Relaxed structures: Fm-3m NiSi2(110) on P6422 TaSi2(10-10)

3 cells of NiSi2(110) on 2 of TaSi2(10-10), with [1-1-2] along [0001]; the film is strained by +2.4% and −0.4% in the plane and −0.4% along its normal. The learned potential PET-MAD placed the film on the substrate, for up to three pairs of terminations. DFT then relaxed up to 6 Å on each side of the interface, with the rest of the substrate held and the rest of the film rigid, and the same atoms of each slab alone.

The interface (21 Ni, 78 Si and 18 Ta atoms), relaxed in r2SCAN+rVV10:
117
Lattice="0 6.5525 0 -9.5344 0 0 0 0 38.4" pbc="T T F"
Si -8.162 2.404 7.253
Si -3.395 2.404 7.253
Si -6.132 6.343 7.257
Si -1.365 6.343 7.257
Si -4.768 4.369 7.68
Si -0.001 4.369 7.68
Ta -8.403 0.007 8.407
Ta -3.635 0.007 8.407
Ta -5.897 2.18 8.411
Ta -1.13 2.18 8.411
Si -7.15 4.37 9.032
Si -2.383 4.37 9.032
Si -6.037 0.018 9.838
Si -1.27 0.018 9.838
Si -8.261 2.169 9.837
Si -3.494 2.169 9.837
Ta -4.77 4.369 10.456
Ta -0.003 4.369 10.456
Si -6.005 2.205 11.112
Si -1.238 2.205 11.112
Si -8.296 6.534 11.109
Si -3.529 6.534 11.109
Si -7.152 4.369 11.726
Si -2.385 4.369 11.726
Ta -5.959 0 12.49
Ta -1.192 0 12.49
Ta -8.343 2.184 12.49
Ta -3.575 2.184 12.49
Si -0.006 4.366 13.226
Si -4.768 4.366 13.252
Si -3.64 0.005 13.917
Si -5.902 2.175 13.908
Si -1.138 2.184 13.903
Si -8.404 6.545 13.898
Ta -7.15 4.362 14.535
Ta -2.393 4.366 14.547
Si -1.16 0.009 15.192
Si -8.389 2.165 15.191
Si -3.623 2.182 15.227
Si -5.911 6.536 15.214
Si -0.006 4.364 15.8
Si -4.771 4.357 15.871
Ta -3.634 0.008 16.642
Ta -5.923 2.157 16.628
Ta -1.19 2.209 16.618
Ta -8.361 6.516 16.625
Si -7.126 4.342 17.33
Si -2.443 4.356 17.373
Si -8.271 2.187 17.893
Si -1.286 6.549 17.897
Si -3.503 2.162 18.114
Si -6.053 6.477 18.061
Ta -0.011 4.356 18.471
Ta -4.75 4.351 18.811
Si -5.994 1.968 19.305
Si -8.527 0.093 19.538
Si -3.633 0.098 19.619
Si -0.955 2.189 19.741
Si -2.289 4.386 19.937
Si -7.282 4.529 19.864
Ni -8.182 2.333 20.149
Ni -1.288 6.477 20.132
Ni -5.895 3.186 21.124
Si -5.596 5.471 21.619
Ni -4.724 1.018 21.664
Si -3.835 3.259 21.709
Si -2.378 1.03 21.799
Si -7.19 1.168 21.831
Ni -1.66 3.25 21.948
Ni -7.93 5.552 21.899
Si -8.871 3.338 21.98
Si -0.77 5.414 21.983
Si -5.684 2.113 23.633
Si -4.093 6.527 23.642
Ni -4.909 4.318 23.671
Si -2.566 4.333 23.75
Si -7.234 4.356 23.742
Si -8.872 6.545 23.741
Si -0.889 2.116 23.759
Ni -8.054 2.159 23.812
Ni -1.744 6.502 23.796
Si -7.266 1.053 25.621
Ni -4.905 1.053 25.62
Si -2.543 1.052 25.621
Si -8.9 3.236 25.621
Si -4.088 3.237 25.621
Ni -1.727 3.238 25.62
Ni -8.083 5.422 25.62
Si -5.722 5.42 25.621
Si -0.91 5.421 25.621
Ni -8.084 2.146 27.499
Si -0.9 2.133 27.488
Si -5.733 2.156 27.487
Si -7.256 4.317 27.488
Ni -4.906 4.33 27.499
Si -2.555 4.34 27.487
Si -8.911 6.524 27.487
Si -4.078 6.502 27.488
Ni -1.728 6.514 27.499
Ni -4.905 1.054 29.275
Ni -1.727 3.239 29.275
Ni -8.083 5.423 29.275
Si -7.26 1.048 29.43
Si -2.551 1.059 29.431
Si -8.907 3.243 29.431
Si -4.082 3.232 29.43
Si -5.729 5.427 29.431
Si -0.903 5.416 29.43
Ni -8.082 2.145 31.201
Ni -4.904 4.329 31.201
Ni -1.726 6.514 31.201
Si -4.145 0.023 31.311
Si -5.667 2.079 31.314
Si -0.967 2.208 31.311
Si -2.489 4.263 31.314
Si -7.323 4.392 31.311
Si -8.845 6.448 31.314

The strained slab of Fm-3m NiSi2(110) alone (21 Ni and 42 Si atoms), relaxed in r2SCAN+rVV10:
63
Lattice="0 6.5525 0 -9.5344 0 0 0 0 25.6" pbc="T T F"
Si -5.683 2.011 7.114
Si -1.006 2.127 7.114
Si -2.505 4.195 7.114
Si -7.362 4.312 7.114
Si -8.862 6.379 7.114
Si -4.184 6.496 7.114
Ni -8.111 2.069 7.201
Ni -4.933 4.253 7.201
Ni -1.755 6.438 7.201
Si -7.294 0.972 8.976
Si -2.574 0.981 8.976
Si -8.931 3.165 8.976
Si -4.116 3.156 8.976
Si -5.753 5.35 8.976
Si -0.938 5.34 8.976
Ni -4.934 0.977 9.131
Ni -1.756 3.161 9.131
Ni -8.113 5.345 9.131
Ni -8.114 2.068 10.91
Si -5.76 2.07 10.927
Si -0.932 2.065 10.928
Si -7.289 4.249 10.928
Ni -4.935 4.252 10.91
Si -2.582 4.255 10.927
Si -8.938 6.439 10.927
Si -4.111 6.434 10.927
Ni -1.757 6.436 10.91
Si -7.297 0.975 12.802
Ni -4.936 0.975 12.801
Si -2.575 0.974 12.802
Si -8.931 3.158 12.802
Si -4.119 3.159 12.802
Ni -1.758 3.159 12.801
Ni -8.115 5.344 12.801
Si -5.753 5.342 12.802
Si -0.941 5.343 12.802
Ni -8.115 2.068 14.68
Si -5.764 2.078 14.668
Si -0.931 2.055 14.669
Si -7.287 4.239 14.669
Ni -4.937 4.252 14.68
Si -2.586 4.262 14.668
Si -8.943 6.446 14.668
Si -4.109 6.423 14.669
Ni -1.759 6.436 14.68
Ni -4.936 0.976 16.456
Ni -1.758 3.16 16.456
Ni -8.114 5.345 16.456
Si -7.291 0.97 16.611
Si -2.582 0.981 16.612
Si -8.939 3.165 16.612
Si -4.113 3.154 16.611
Si -5.761 5.349 16.612
Si -0.935 5.338 16.611
Ni -8.113 2.067 18.382
Ni -4.935 4.251 18.382
Ni -1.757 6.435 18.382
Si -5.699 2.001 18.495
Si -0.998 2.129 18.492
Si -2.52 4.185 18.495
Si -7.354 4.314 18.492
Si -8.877 6.369 18.495
Si -4.176 6.498 18.492

The interface (21 Ni, 78 Si and 18 Ta atoms), relaxed in r2SCAN+rVV10:
117
Lattice="0 6.5525 0 -9.5344 0 0 0 0 38.4" pbc="T T F"
Ta -7.15 4.369 7.129
Ta -2.383 4.369 7.129
Si -6.05 0.061 7.437
Si -1.283 0.061 7.437
Si -8.241 2.124 7.441
Si -3.474 2.124 7.441
Si -9.533 4.371 8.081
Si -4.766 4.371 8.081
Ta -5.968 2.202 8.895
Ta -1.201 2.202 8.895
Ta -8.334 6.541 8.889
Ta -3.567 6.541 8.889
Si -7.15 4.37 9.717
Si -2.383 4.37 9.717
Si -8.304 2.187 10.264
Si -3.537 2.187 10.264
Si -5.997 6.548 10.259
Si -1.23 6.548 10.259
Ta -4.768 4.366 10.971
Ta 0 4.366 10.971
Si -8.283 0.004 11.592
Si -3.516 0.004 11.592
Si -6.018 2.18 11.596
Si -1.251 2.18 11.596
Si -7.151 4.368 12.239
Si -2.384 4.368 12.239
Ta -5.959 0 12.993
Ta -1.192 0 12.993
Ta -8.343 2.184 12.993
Ta -3.575 2.184 12.993
Si -4.767 4.368 13.745
Si 0 4.368 13.755
Si -3.628 0.002 14.388
Si -5.907 2.181 14.389
Si -1.146 2.194 14.404
Si -8.388 6.542 14.403
Ta -7.154 4.352 15.031
Ta -2.381 4.383 15.032
Si -1.137 0.021 15.707
Si -8.398 2.161 15.708
Si -3.643 2.198 15.675
Si -5.892 6.537 15.674
Si -4.768 4.368 16.318
Si -0.001 4.368 16.381
Ta -3.581 0.017 17.065
Ta -5.953 2.164 17.066
Ta -1.27 2.207 17.236
Ta -8.265 6.528 17.239
Si -7.093 4.284 18.09
Si -2.443 4.449 18.087
Si -8.492 2.332 18.288
Si -3.74 2.455 18.313
Si -5.797 6.282 18.311
Si -1.047 6.405 18.289
Si -7.218 1.052 19.915
Ni -4.781 1.095 19.932
Si -2.332 1.135 19.914
Si -0.746 3.228 19.949
Si -5.563 3.393 19.983
Si -3.99 5.347 19.985
Si -8.805 5.512 19.951
Ni -7.921 3.367 20.207
Ni -1.634 5.374 20.205
Ni -7.927 0.035 21.892
Si -5.553 0.023 21.913
Si -4.002 2.164 21.914
Ni -1.628 2.153 21.891
Si -8.789 2.218 21.984
Si -2.437 4.342 22.022
Si -7.117 4.398 22.023
Ni -4.777 4.37 21.99
Si -0.767 6.522 21.985
Si -7.138 1.099 23.816
Ni -4.779 1.094 23.848
Si -2.419 1.089 23.815
Si -5.609 3.278 23.843
Si -0.792 3.257 23.809
Si -8.765 5.483 23.81
Si -3.947 5.462 23.844
Ni -7.975 3.287 23.891
Ni -1.582 5.453 23.89
Ni -7.957 0.002 25.728
Si -5.596 0.002 25.728
Si -0.784 0.001 25.728
Si -8.774 2.186 25.728
Si -3.962 2.185 25.728
Ni -1.601 2.186 25.728
Si -7.141 4.369 25.728
Ni -4.779 4.37 25.728
Si -2.418 4.37 25.728
Si -7.129 1.105 27.594
Ni -4.778 1.095 27.606
Si -2.428 1.082 27.595
Ni -7.956 3.279 27.606
Si -5.606 3.266 27.595
Si -0.772 3.289 27.594
Si -8.784 5.45 27.595
Si -3.951 5.473 27.594
Ni -1.6 5.463 27.606
Ni -7.957 0.003 29.382
Ni -1.601 2.187 29.382
Ni -4.779 4.372 29.382
Si -0.776 0.008 29.538
Si -8.781 2.181 29.537
Si -3.955 2.192 29.538
Si -7.133 4.376 29.538
Si -2.424 4.365 29.537
Si -5.602 6.549 29.537
Ni -4.78 1.094 31.308
Ni -7.958 3.278 31.308
Ni -1.602 5.462 31.308
Si -7.195 1.028 31.421
Si -2.361 1.156 31.418
Si -0.838 3.212 31.421
Si -5.539 3.341 31.418
Si -4.017 5.396 31.421
Si -8.717 5.525 31.418
